Relaxed surfaces of Bi2MgO6 (P42/mnm)

Miller indices refer to the conventional cell with roughly a = 4.9 Å, c = 9.8 Å. A slab's termination, or an adsorbate's site, needn't be the most stable one. Unless it was free, the lattice is the bulk crystal's, which may come from another functional.

A (201) slab with NH3 added as an adsorbate (32 Bi, 3 H, 16 Mg, 1 N and 96 O atoms), relaxed in r2SCAN with the first 44 atoms held:
148
Lattice="9.6858 0 0 0 20.1148 0 0 0 23.7173" pbc="T T F"
O 0.653 0.726 5.885
O 5.495 0.726 5.885
O 1.728 14.726 5.86
O 6.569 14.727 5.858
O 2.388 13.525 6.032
O 7.226 13.524 6.031
Bi 2.437 7.14 6.096
Bi 7.279 7.139 6.095
O 3.692 5.63 6.457
O 8.534 5.629 6.457
O 3.788 17.438 6.644
O 8.631 17.438 6.643
Mg 4.763 19.113 6.712
Mg 9.606 19.113 6.712
O 1.01 3.83 6.752
O 5.853 3.83 6.751
Bi 2.413 10.546 6.871
Bi 7.256 10.545 6.872
O 3.461 8.733 7.132
O 8.304 8.732 7.132
O 1.368 15.221 7.086
O 6.211 15.222 7.085
Bi 0.161 2.002 7.322
Bi 5.003 2.002 7.322
O 1.089 6.95 7.647
O 5.932 6.95 7.647
O 3.715 0.358 7.74
O 8.558 0.358 7.739
O 1.401 18.69 7.942
O 6.245 18.69 7.941
O 3.521 11.837 8.036
O 8.365 11.838 8.035
Mg 2.586 13.619 8.011
Mg 7.429 13.619 8.009
Bi 0.048 5.113 8.089
Bi 4.891 5.113 8.089
Bi 2.597 16.9 8.164
Bi 7.441 16.901 8.163
O 1.016 10.105 8.355
O 5.86 10.104 8.357
O 3.829 3.334 8.505
O 8.672 3.334 8.505
O 1.422 1.664 8.894
O 6.265 1.664 8.894
Mg 0.04 8.285 8.824
Mg 4.88 8.284 8.822
O 3.559 15.052 8.84
O 8.397 15.051 8.851
O 1.045 13.174 9.123
O 5.887 13.172 9.119
O 3.898 6.539 9.301
O 8.741 6.538 9.301
Bi 2.431 19.96 9.268
Bi 7.273 19.957 9.279
O 6.355 4.744 9.558
O 1.517 4.751 9.554
O 3.474 18.17 9.63
O 8.32 18.164 9.631
Bi 0.017 11.458 9.667
Bi 4.858 11.458 9.668
O 1.102 16.417 9.801
O 5.948 16.424 9.808
O 3.859 9.664 10.029
O 8.702 9.665 10.029
Mg 2.484 2.986 10.124
Mg 7.32 2.974 10.129
O 1.425 7.924 10.382
O 6.264 7.923 10.379
Bi 0.094 14.702 10.37
Bi 4.938 14.706 10.359
O 3.419 1.215 10.509
O 8.277 1.214 10.51
O 0.997 19.557 10.698
O 5.849 19.553 10.737
Bi 2.52 6.066 10.848
Bi 7.36 6.069 10.84
O 8.688 12.844 10.836
O 3.846 12.85 10.834
Mg 0.073 17.785 11.093
Mg 4.866 17.796 11.107
O 1.437 11.107 11.185
O 6.279 11.104 11.186
O 3.545 4.358 11.401
O 8.367 4.35 11.408
Bi 2.438 9.313 11.546
Bi 7.28 9.31 11.545
O 1.06 2.618 11.583
O 5.905 2.567 11.594
O 3.945 16.016 11.658
O 8.776 16.02 11.67
Bi 0.03 0.819 11.946
O 1.477 14.244 11.916
O 6.312 14.223 11.91
Bi 4.817 0.792 11.975
O 3.466 7.599 12.097
O 8.312 7.599 12.086
O 8.698 19.104 12.319
O 1.14 5.722 12.372
O 5.992 5.725 12.371
Mg 2.46 12.496 12.386
Mg 7.3 12.479 12.386
O 3.819 19.108 12.376
O 1.431 17.448 12.685
O 6.237 17.419 12.695
O 3.438 10.669 12.855
O 8.279 10.665 12.861
Bi 0.176 3.877 13.048
Bi 5.056 3.867 13.041
Bi 7.306 15.641 13.12
Bi 2.47 15.688 13.12
Mg 5.005 7.148 13.209
Mg 0.161 7.151 13.207
O 1.102 8.932 13.183
O 5.943 8.931 13.181
O 3.822 2.125 13.258
O 8.668 2.089 13.262
O 1.306 0.338 13.481
O 6.128 0.306 13.516
O 3.481 13.833 13.591
O 8.346 13.805 13.57
Bi 7.389 18.772 13.841
Bi 2.519 18.776 14.009
O 3.814 5.528 14.123
O 8.623 5.547 14.111
O 1.049 12.039 14.072
O 5.87 12.038 14.081
Bi 4.829 10.222 14.341
Bi 9.679 10.226 14.34
Mg 2.369 1.698 14.494
Mg 7.217 1.654 14.507
O 3.437 16.931 14.476
O 8.235 16.945 14.47
O 1.348 3.348 14.585
O 6.23 3.322 14.574
O 1.204 15.194 14.741
O 6.119 15.133 14.762
Bi 0.021 13.621 15.106
Bi 4.851 13.631 15.118
O 4.803 7.24 15.186
O 9.619 7.251 15.181
O 3.155 0.028 15.313
O 8.972 6.039 15.344
H 0.333 17.401 15.316
O 8.018 20.007 15.283
O 4.168 6.024 15.354
N 0.824 18.257 15.58
H 0.135 19.017 15.633
H 1.277 18.147 16.479

A (201) slab (32 Bi, 16 Mg and 96 O atoms), relaxed in r2SCAN with the first 44 atoms held:
144
Lattice="9.6858 0 0 0 20.1148 0 0 0 23.7173" pbc="T T F"
O 0.653 0.726 5.885
O 5.495 0.726 5.885
O 1.728 14.726 5.86
O 6.569 14.727 5.858
O 2.388 13.525 6.032
O 7.226 13.524 6.031
Bi 2.437 7.14 6.096
Bi 7.279 7.139 6.095
O 3.692 5.63 6.457
O 8.534 5.629 6.457
O 3.788 17.438 6.644
O 8.631 17.438 6.643
Mg 4.763 19.113 6.712
Mg 9.606 19.113 6.712
O 1.01 3.83 6.752
O 5.853 3.83 6.751
Bi 2.413 10.546 6.871
Bi 7.256 10.545 6.872
O 3.461 8.733 7.132
O 8.304 8.732 7.132
O 1.368 15.221 7.086
O 6.211 15.222 7.085
Bi 0.161 2.002 7.322
Bi 5.003 2.002 7.322
O 1.089 6.95 7.647
O 5.932 6.95 7.647
O 3.715 0.358 7.74
O 8.558 0.358 7.739
O 1.401 18.69 7.942
O 6.245 18.69 7.941
O 3.521 11.837 8.036
O 8.365 11.838 8.035
Mg 2.586 13.619 8.011
Mg 7.429 13.619 8.009
Bi 0.048 5.113 8.089
Bi 4.891 5.113 8.089
Bi 2.597 16.9 8.164
Bi 7.441 16.901 8.163
O 1.016 10.105 8.355
O 5.86 10.104 8.357
O 3.829 3.334 8.505
O 8.672 3.334 8.505
O 1.422 1.664 8.894
O 6.265 1.664 8.894
Mg 0.038 8.284 8.824
Mg 4.881 8.283 8.825
O 3.558 15.052 8.847
O 8.401 15.052 8.846
O 1.044 13.175 9.122
O 5.887 13.174 9.122
O 3.898 6.536 9.305
O 8.741 6.536 9.306
Bi 2.432 19.958 9.271
Bi 7.276 19.958 9.271
O 1.515 4.748 9.554
O 6.358 4.749 9.554
O 3.477 18.168 9.629
O 8.32 18.167 9.629
Bi 0.017 11.459 9.668
Bi 4.86 11.458 9.668
O 1.105 16.421 9.81
O 5.948 16.421 9.81
O 3.859 9.665 10.03
O 8.702 9.665 10.029
Mg 2.477 2.983 10.126
Mg 7.32 2.983 10.126
O 1.423 7.925 10.382
O 6.266 7.924 10.383
Bi 0.092 14.704 10.369
Bi 4.936 14.704 10.369
O 3.423 1.217 10.511
O 8.266 1.218 10.51
O 1.001 19.555 10.707
O 5.845 19.555 10.708
Bi 2.514 6.067 10.848
Bi 7.357 6.067 10.848
O 3.845 12.847 10.835
O 8.688 12.847 10.835
Mg 0.056 17.789 11.093
Mg 4.898 17.789 11.094
O 1.438 11.107 11.185
O 6.281 11.107 11.186
O 3.527 4.352 11.409
O 8.369 4.351 11.408
Bi 2.439 9.313 11.547
Bi 7.282 9.313 11.547
O 1.057 2.604 11.591
O 5.899 2.604 11.591
O 3.938 16.023 11.666
O 8.781 16.023 11.665
Bi 0.011 0.815 11.948
Bi 4.854 0.814 11.949
O 1.477 14.236 11.911
O 6.32 14.236 11.912
O 3.466 7.598 12.093
O 8.308 7.598 12.094
O 3.843 19.108 12.325
O 8.686 19.109 12.324
O 1.137 5.72 12.371
O 5.981 5.72 12.373
Mg 2.46 12.488 12.391
Mg 7.303 12.488 12.391
O 1.408 17.439 12.713
O 6.251 17.438 12.714
O 3.439 10.667 12.858
O 8.282 10.667 12.858
Bi 0.176 3.872 13.056
Bi 5.019 3.871 13.056
Bi 2.469 15.659 13.129
Bi 7.313 15.659 13.129
Mg 0.164 7.153 13.207
Mg 5.007 7.153 13.206
O 1.101 8.934 13.181
O 5.944 8.934 13.182
O 3.822 2.083 13.277
O 8.665 2.083 13.277
O 1.293 0.3 13.48
O 6.136 0.299 13.48
O 3.508 13.821 13.574
O 8.352 13.82 13.573
Bi 2.582 18.77 13.897
Bi 7.425 18.77 13.897
O 3.787 5.549 14.13
O 8.631 5.55 14.131
O 1.041 12.039 14.08
O 5.883 12.039 14.083
Bi 4.834 10.226 14.343
Bi 9.678 10.228 14.343
Mg 2.341 1.659 14.507
Mg 7.184 1.658 14.507
O 3.43 16.941 14.467
O 8.276 16.942 14.466
O 1.366 3.334 14.576
O 6.208 3.333 14.577
O 1.266 15.146 14.758
O 6.112 15.144 14.76
Bi 0.017 13.63 15.12
Bi 4.86 13.631 15.121
O 4.8 7.25 15.183
O 9.649 7.247 15.184
O 3.073 20.046 15.334
O 7.917 20.046 15.334
O 4.142 6.047 15.356
O 8.99 6.046 15.357

A (201) slab (20 Bi, 10 Mg and 60 O atoms), relaxed in r2SCAN+rVV10:
90
Lattice="4.8226 0 0 0 20.0884 0 0 0 26.0212" pbc="T T F"
O 0.647 0.068 7.157
O 1.748 5.976 7.171
Bi 0.015 12.442 7.262
O 4.803 18.967 7.284
O 3.604 10.898 7.593
O 3.485 2.636 7.992
Mg 2.481 4.285 8.039
O 1.412 9.101 7.978
Bi 4.819 15.849 8.08
O 3.808 14.006 8.316
O 1.027 0.506 8.411
Bi 2.259 7.286 8.567
O 1.365 12.222 8.802
O 3.544 5.658 9.037
Bi 2.43 10.414 9.244
O 1.033 3.893 9.318
O 3.754 17.144 9.28
Mg 4.641 18.932 9.275
Bi 4.64 2.112 9.533
O 1.451 15.408 9.482
O 3.476 8.622 9.681
Mg 2.413 13.583 9.974
O 3.698 0.278 10.159
O 1.04 6.956 10.182
O 1.408 18.483 10.303
O 3.421 11.821 10.436
Bi 4.802 5.177 10.594
O 0.998 10.049 10.759
Bi 2.397 16.73 10.894
O 3.758 3.403 10.994
O 1.312 1.653 11.066
O 3.407 14.931 11.183
Mg 4.803 8.311 11.286
O 0.979 13.241 11.448
Bi 2.269 19.969 11.629
O 3.827 6.573 11.824
Bi 0.011 11.431 11.979
O 1.349 4.794 12.122
O 3.369 18.16 12.074
O 0.906 16.395 12.288
Mg 2.317 3.001 12.401
O 3.806 9.669 12.475
Bi 4.796 14.567 12.748
O 1.378 7.984 12.809
O 3.226 1.231 12.95
O 0.815 19.538 13.071
O 3.789 12.785 13.212
Bi 2.385 6.202 13.273
O 1.395 11.1 13.546
Mg 4.728 17.768 13.62
O 3.317 4.374 13.733
O 0.958 2.609 13.947
O 3.761 15.975 13.9
Bi 2.422 9.338 14.043
O 1.416 14.196 14.197
Bi 4.681 0.8 14.392
O 3.391 7.527 14.573
Mg 2.391 12.457 14.736
O 0.996 5.837 14.838
O 1.347 17.366 15.027
O 3.723 19.116 14.955
Bi 4.808 4.038 15.127
O 3.409 10.72 15.262
Bi 2.391 15.591 15.427
O 1.009 8.948 15.586
O 3.819 2.286 15.718
O 3.451 13.813 15.839
O 1.286 0.402 15.862
Mg 0.002 7.186 16.048
O 1.065 12.147 16.341
O 3.862 5.36 16.54
Bi 2.229 18.656 16.488
Mg 2.23 1.837 16.746
O 1.343 3.625 16.741
O 3.444 16.876 16.703
Bi 0.018 10.355 16.777
O 1.132 15.111 16.984
O 3.776 8.547 17.219
Bi 4.671 13.483 17.454
O 3.438 0.174 17.61
O 1.397 6.763 17.705
Bi 2.408 4.919 17.941
O 3.823 11.668 18.043
Mg 0.07 16.483 17.983
O 1.073 18.133 18.029
O 1.193 9.871 18.428
O 2.392 1.802 18.738
Bi 2.426 8.326 18.759
O 3.058 0.613 18.864
O 4.16 14.793 18.85

A (110) slab (12 Bi, 6 Mg and 36 O atoms), relaxed in r2SCAN+rVV10:
54
Lattice="6.8202 0 0 0 9.7504 0 0 0 23.9691" pbc="T T F"
O 0 0 7.13
O 0 3.257 7.271
O 0 6.494 7.271
O 2.094 4.875 8.337
O 4.726 4.875 8.337
Bi 0 1.638 8.418
O 2.151 1.599 8.415
O 4.669 1.599 8.415
Bi 0 8.112 8.418
O 2.151 8.151 8.415
O 4.669 8.151 8.415
Mg 0 4.875 8.474
Mg 3.41 0 8.647
Bi 3.41 3.222 8.64
Bi 3.41 6.528 8.64
O 0 0 9.825
O 0 3.232 9.909
O 0 6.519 9.909
O 3.41 0 10.63
O 3.41 3.277 10.673
O 3.41 6.473 10.673
Mg 0 0 11.985
O 1.345 1.588 11.985
Bi 3.41 1.612 11.985
O 5.476 1.588 11.985
Bi 0 3.254 11.985
O 1.368 4.875 11.985
Mg 3.41 4.875 11.985
O 5.452 4.875 11.985
Bi 0 6.496 11.985
Bi 3.41 8.138 11.985
O 1.345 8.162 11.985
O 5.476 8.162 11.985
O 3.41 0 13.339
O 3.41 3.277 13.296
O 3.41 6.473 13.296
O 0 0 14.144
O 0 3.232 14.06
O 0 6.519 14.06
Mg 3.41 0 15.322
Bi 3.41 3.222 15.329
Bi 3.41 6.528 15.329
Mg 0 4.875 15.495
Bi 0 1.638 15.551
O 2.151 1.599 15.554
O 4.669 1.599 15.554
O 2.094 4.875 15.632
O 4.726 4.875 15.632
Bi 0 8.112 15.551
O 2.151 8.151 15.554
O 4.669 8.151 15.554
O 0 3.257 16.698
O 0 6.494 16.698
O 0 0 16.839

A (213) slab (24 Bi, 12 Mg and 72 O atoms), relaxed in r2SCAN+rVV10:
108
Lattice="10.7838 0 0 -2.1568 11.7019 0 0 0 24.5645" pbc="T T F"
O 3.523 3.869 7.122
O 0.11 7.004 7.12
O 6.587 11.03 7.061
O 1.235 6.224 7.512
O 7.871 10.339 7.603
O 5.869 2.192 7.711
Bi 8.587 6.306 7.732
Bi 4.301 10.226 7.749
O 9.243 2.534 7.763
Bi 5.304 4.264 7.927
O 5.215 6.337 7.923
O 0.869 10.319 7.916
Mg 2.431 2.538 8.025
Mg 1.175 8.427 8.048
O 1.142 0.899 8.098
O 7.368 4.565 8.11
Bi 9.885 0.745 8.18
O 3.127 8.484 8.204
O 5.589 9.06 8.946
O 9.756 5.175 9.04
O 3.476 1.318 9.155
O 1.421 3.478 9.393
O 7.948 7.408 9.393
Mg 8.603 3.558 9.482
Bi 4.371 7.424 9.515
Mg 7.521 9.441 9.534
O 3.688 11.247 9.462
Bi 0.143 11.321 9.473
Bi 5.48 1.6 9.635
Bi 1.001 5.545 9.577
O 0.728 7.628 9.807
O 5.024 3.657 9.883
O 7.173 11.459 9.869
O 3.085 5.834 10.009
O -1.252 9.776 10.002
O 7.474 1.959 10.126
O 9.92 2.413 10.716
O 5.561 6.344 10.872
O 1.283 10.27 10.932
O 1.439 0.727 11.119
O 7.944 4.616 11.211
O 3.7 8.567 11.228
Bi 7.574 6.683 11.337
Bi 1.103 2.793 11.391
Mg 4.286 4.777 11.407
Bi -0.041 8.712 11.396
Mg 3.247 10.593 11.422
Bi 8.645 0.919 11.491
O 0.691 4.871 11.546
O 7.159 8.747 11.462
O 5.116 0.932 11.577
O 3.092 3.147 11.898
O -1.225 7.047 11.873
O 5.212 10.972 11.871
O 5.538 3.686 12.691
O 1.222 7.585 12.667
O 7.728 11.463 12.694
O 3.622 5.862 13.019
O -0.803 9.801 12.988
Mg 1.067 0.14 13.142
O 7.939 1.986 13.103
Bi 6.452 9.813 13.073
Bi 4.354 2.021 13.168
Bi 7.523 4.049 13.227
Mg 0.028 5.955 13.158
Bi 3.211 7.939 13.174
O 0.613 2.166 13.337
O 7.153 6.116 13.354
O 2.875 10.006 13.446
O 3.031 0.463 13.633
O 9.536 4.389 13.692
O 5.177 8.319 13.849
O 7.623 8.774 14.438
O 5.565 0.956 14.562
O 1.229 4.899 14.555
O -0.711 7.076 14.682
O 5.767 10.976 14.695
O 3.586 3.104 14.757
Bi -1.167 9.133 14.93
Mg 7.576 1.291 15.031
Bi -0.058 3.308 15.049
Bi 3.312 5.188 14.988
Mg 6.495 7.175 15.083
Bi 2.014 11.113 15.092
O -1.531 11.188 15.102
O 7.149 3.325 15.171
O 2.893 7.255 15.171
O 0.838 9.415 15.41
O 5.341 5.557 15.525
O 9.508 1.673 15.618
O 1.186 2.248 16.361
Bi 5.212 9.987 16.384
Mg 3.139 2.305 16.516
O 7.729 6.168 16.454
Mg 1.883 8.195 16.539
O 3.172 9.833 16.466
O 3.444 0.414 16.648
O 9.882 4.396 16.642
Bi -0.991 6.469 16.637
Bi 0.012 0.507 16.815
Bi 6.51 4.427 16.832
O 5.855 8.199 16.801
O -1.556 8.541 16.854
O 7.226 0.394 16.961
O 3.079 4.508 17.053
O 4.204 3.729 17.445
O 0.791 6.863 17.443
O 6.353 11.404 17.504

A (100) slab (12 Bi, 6 Mg and 36 O atoms), relaxed in r2SCAN+rVV10:
54
Lattice="4.8226 0 0 0 9.7504 0 0 0 28.4179" pbc="T T F"
O 0.712 1.663 7.112
O 0.889 4.875 7.103
O 0.712 8.088 7.112
Mg 0.086 0 8.152
Bi 0.119 3.231 8.158
Bi 0.119 6.519 8.158
O 3.77 4.875 8.92
O 3.778 1.632 9.014
O 3.778 8.119 9.014
O 1.425 0 9.672
O 1.455 3.292 9.719
O 1.455 6.459 9.719
Bi 2.44 1.628 10.592
Mg 2.454 4.875 10.593
Bi 2.44 8.123 10.592
O 3.411 0 11.522
O 3.415 3.274 11.476
O 3.415 6.477 11.476
O 0.986 1.618 12.096
O 1.015 4.875 12.087
O 0.986 8.133 12.096
Mg 0.03 0 12.997
Bi 0.03 3.252 13.004
Bi 0.03 6.499 13.004
O 3.903 1.616 13.904
O 3.883 4.875 13.94
O 3.903 8.135 13.904
O 1.472 0 14.478
O 1.491 3.26 14.514
O 1.491 6.491 14.514
Bi 2.441 1.623 15.414
Mg 2.441 4.875 15.421
Bi 2.441 8.127 15.414
O 3.426 0 16.33
O 3.397 3.258 16.322
O 3.397 6.493 16.322
O 1.004 1.601 16.942
O 0.999 4.875 16.896
O 1.004 8.149 16.942
Mg 0.043 0 17.825
Bi 0.028 3.248 17.826
Bi 0.028 6.503 17.826
O 3.866 1.583 18.699
O 3.837 4.875 18.746
O 3.866 8.167 18.699
O 1.367 3.243 19.404
O 1.367 6.507 19.404
O 1.358 0 19.498
Bi 2.531 1.644 20.26
Mg 2.497 4.875 20.266
Bi 2.531 8.106 20.26
O 3.301 0 21.314
O 3.124 3.213 21.306
O 3.124 6.538 21.306

A (110) slab (20 Bi, 10 Mg and 60 O atoms), relaxed in r2SCAN+rVV10 with the first 24 atoms held:
90
Lattice="6.8202 0 0 0 9.7504 0 0 0 30.7893" pbc="T T F"
O 3.41 0 13.329
O 3.41 3.263 13.297
O 3.41 6.488 13.297
O 0 0 14.05
O 0 3.263 14.082
O 0 6.488 14.082
Mg 3.41 0 15.395
Bi 0 1.627 15.395
O 2.098 1.613 15.395
O 4.723 1.613 15.395
Bi 3.41 3.249 15.395
Mg 0 4.875 15.395
O 2.066 4.875 15.395
O 4.755 4.875 15.395
Bi 3.41 6.502 15.395
Bi 0 8.124 15.395
O 2.098 8.138 15.395
O 4.723 8.138 15.395
O 0 0 16.739
O 0 3.263 16.707
O 0 6.488 16.707
O 3.41 0 17.46
O 3.41 3.263 17.492
O 3.41 6.488 17.492
O 0 0 7.108
O 0 3.255 7.243
O 0 6.495 7.243
O 2.096 4.875 8.342
O 4.724 4.875 8.342
Bi 0 1.64 8.393
O 2.151 1.6 8.421
O 4.669 1.6 8.421
Mg 0 4.875 8.444
Bi 0 8.11 8.393
O 2.151 8.15 8.421
O 4.669 8.15 8.421
Mg 3.41 0 8.672
Bi 3.41 3.224 8.658
Bi 3.41 6.527 8.658
O 0 0 9.799
O 0 3.241 9.882
O 0 6.51 9.882
O 3.41 0 10.655
O 3.41 3.282 10.687
O 3.41 6.468 10.687
Mg 0 0 11.916
O 1.328 1.601 11.977
Bi 3.41 1.621 12.021
O 5.492 1.601 11.977
Bi 0 3.251 11.956
O 1.356 4.875 11.996
Mg 3.41 4.875 12.035
O 5.465 4.875 11.996
Bi 0 6.499 11.956
O 1.328 8.15 11.977
Bi 3.41 8.129 12.021
O 5.492 8.15 11.977
O 1.328 1.601 18.812
Bi 3.41 1.621 18.769
O 5.492 1.601 18.812
Bi 0 3.251 18.834
O 1.356 4.875 18.793
Mg 3.41 4.875 18.754
O 5.465 4.875 18.793
Bi 0 6.499 18.834
O 1.328 8.15 18.812
Bi 3.41 8.129 18.769
O 5.492 8.15 18.812
Mg 0 0 18.874
O 3.41 0 20.134
O 3.41 3.282 20.102
O 3.41 6.468 20.102
O 0 3.241 20.907
O 0 6.51 20.907
O 0 0 20.991
Mg 3.41 0 22.117
Bi 3.41 3.224 22.131
Bi 3.41 6.527 22.131
Mg 0 4.875 22.345
Bi 0 1.64 22.396
O 2.151 1.6 22.368
O 4.669 1.6 22.368
O 2.096 4.875 22.447
O 4.724 4.875 22.447
Bi 0 8.11 22.396
O 2.151 8.15 22.368
O 4.669 8.15 22.368
O 0 3.255 23.546
O 0 6.495 23.546
O 0 0 23.681

A (213) slab (36 Bi, 18 Mg and 108 O atoms), relaxed in r2SCAN+rVV10 with the first 60 atoms held:
162
Lattice="10.7838 0 0 -2.1568 11.7019 0 0 0 29.9557" pbc="T T F"
O 3.068 3.197 11.93
O -1.245 7.077 11.943
O 5.195 10.982 11.928
O 5.559 3.656 12.621
O 1.245 7.536 12.635
O 7.746 11.452 12.636
O 7.964 1.959 13.049
O 3.66 5.854 13.017
O -0.663 9.781 13.035
Mg 1.078 0.112 13.181
Bi 4.314 2.063 13.18
Bi 7.549 4.011 13.182
Mg 0 5.963 13.181
Bi 3.235 7.914 13.18
Bi 6.47 9.862 13.182
O 0.663 2.144 13.327
O 7.123 6.072 13.345
O 2.82 9.966 13.313
O 3.038 0.473 13.725
O 9.539 4.389 13.727
O 5.225 8.269 13.74
O 5.589 0.943 14.434
O 1.245 4.848 14.418
O 7.715 8.728 14.432
O 3.65 3.152 14.846
O -0.653 7.046 14.814
O 5.807 10.974 14.832
Mg 7.549 1.304 14.978
Bi 0 3.256 14.977
Bi 3.235 5.203 14.979
Mg 6.47 7.155 14.978
Bi -1.078 9.107 14.977
Bi 2.157 11.054 14.979
O 7.134 3.336 15.124
O 2.81 7.264 15.142
O -1.493 11.158 15.11
O 9.508 1.665 15.522
O 5.225 5.582 15.524
O 0.912 9.462 15.537
O 1.275 2.135 16.231
O 7.715 6.041 16.215
O 3.402 9.921 16.229
O 3.65 0.464 16.629
O -0.663 4.344 16.643
O 5.817 8.239 16.611
Bi 0 0.545 16.776
Mg 3.235 2.497 16.775
Bi 6.47 4.448 16.774
Bi -1.078 6.396 16.776
Mg 2.157 8.348 16.775
Bi 5.392 10.299 16.774
O 7.134 0.649 16.907
O 2.82 4.529 16.921
O -1.504 8.457 16.939
O 5.195 2.858 17.319
O 0.912 6.774 17.321
O 7.382 10.654 17.334
O 7.746 3.328 18.028
O 3.402 7.233 18.012
O -0.912 11.113 18.026
O 6.627 10.97 7.008
O 3.519 3.857 7.09
O 0.108 6.982 7.094
O 1.234 6.217 7.5
O 7.902 10.297 7.604
O 5.859 2.186 7.72
O 9.193 2.499 7.746
Bi 4.313 10.219 7.748
Bi 8.576 6.316 7.753
Bi 5.293 4.259 7.912
O 5.198 6.334 7.912
O 0.809 10.293 7.894
Mg 2.431 2.527 8
Mg 1.167 8.413 8.031
Bi 9.875 0.716 8.123
O 1.125 0.9 8.094
O 7.358 4.566 8.101
O 3.12 8.492 8.195
O 5.591 9.049 8.944
O 9.758 5.148 9.01
O 3.465 1.287 9.11
O 1.433 3.468 9.376
O 7.959 7.411 9.428
Mg 8.591 3.55 9.474
Bi 4.36 7.42 9.512
Bi 0.127 11.302 9.464
O 3.717 11.254 9.46
Bi 5.453 1.603 9.645
Bi 0.993 5.534 9.568
Mg 7.514 9.432 9.569
O 0.676 7.61 9.78
O 7.127 11.443 9.814
O 4.977 3.656 9.862
O 3.07 5.827 10.001
O 7.442 1.981 10.145
O -1.269 9.785 10.053
O 9.916 2.384 10.697
O 5.563 6.335 10.848
O 1.294 10.246 10.881
O 1.479 0.724 11.139
O 7.973 4.645 11.198
O 3.67 8.537 11.201
Bi 8.628 0.88 11.44
Bi 1.095 2.781 11.361
Mg 4.295 4.787 11.395
Bi 7.552 6.721 11.378
Bi -0.017 8.693 11.401
Mg 3.256 10.576 11.375
O 0.64 4.849 11.526
O 7.136 8.78 11.516
O 5.027 0.928 11.566
O 10.071 1.68 18.39
O 5.805 5.53 18.44
O 1.516 9.461 18.43
Bi 6.47 1.728 18.516
Mg 9.685 3.735 18.581
Bi 2.173 5.617 18.555
Bi 5.388 7.589 18.578
Mg 8.645 9.523 18.561
Bi 1.062 11.529 18.595
O 2.834 1.884 18.816
O 9.271 5.773 18.754
O 4.968 9.665 18.757
O 0.863 4.064 19.074
O 7.377 7.976 19.107
O 5.182 0.225 19.258
O 7.656 0.627 19.811
O 3.426 4.525 19.903
O -0.913 8.483 19.955
O 5.813 2.867 20.142
O 7.963 10.654 20.094
O 1.481 6.7 20.175
Bi 9.644 1.006 20.311
Mg 5.426 4.878 20.387
Bi 8.58 6.89 20.444
Bi 1.163 8.776 20.388
Bi 2.029 3.008 20.492
O 9.224 3.056 20.496
O 4.981 6.899 20.527
Mg 4.349 10.76 20.482
O 0.724 10.842 20.58
O 0.848 1.322 20.846
O 3.182 9.162 20.945
O 7.349 5.261 21.012
Bi 5.222 1.892 21.833
O -0.963 5.818 21.76
O 3.189 1.709 21.861
Mg 0.99 5.897 21.924
O 5.582 9.745 21.855
Mg 1.883 0.081 21.956
O 7.743 7.977 22.044
Bi 7.648 10.052 22.043
O 1.348 4.017 22.062
O 5.905 0.109 22.209
O 9.238 0.422 22.236
Bi 8.627 4.091 22.208
Bi 4.365 7.994 22.203
O 5.039 4.013 22.352
O 0.923 8.093 22.456
O 6.313 3.34 22.948
O 2.049 7.328 22.861
O -1.363 10.453 22.865
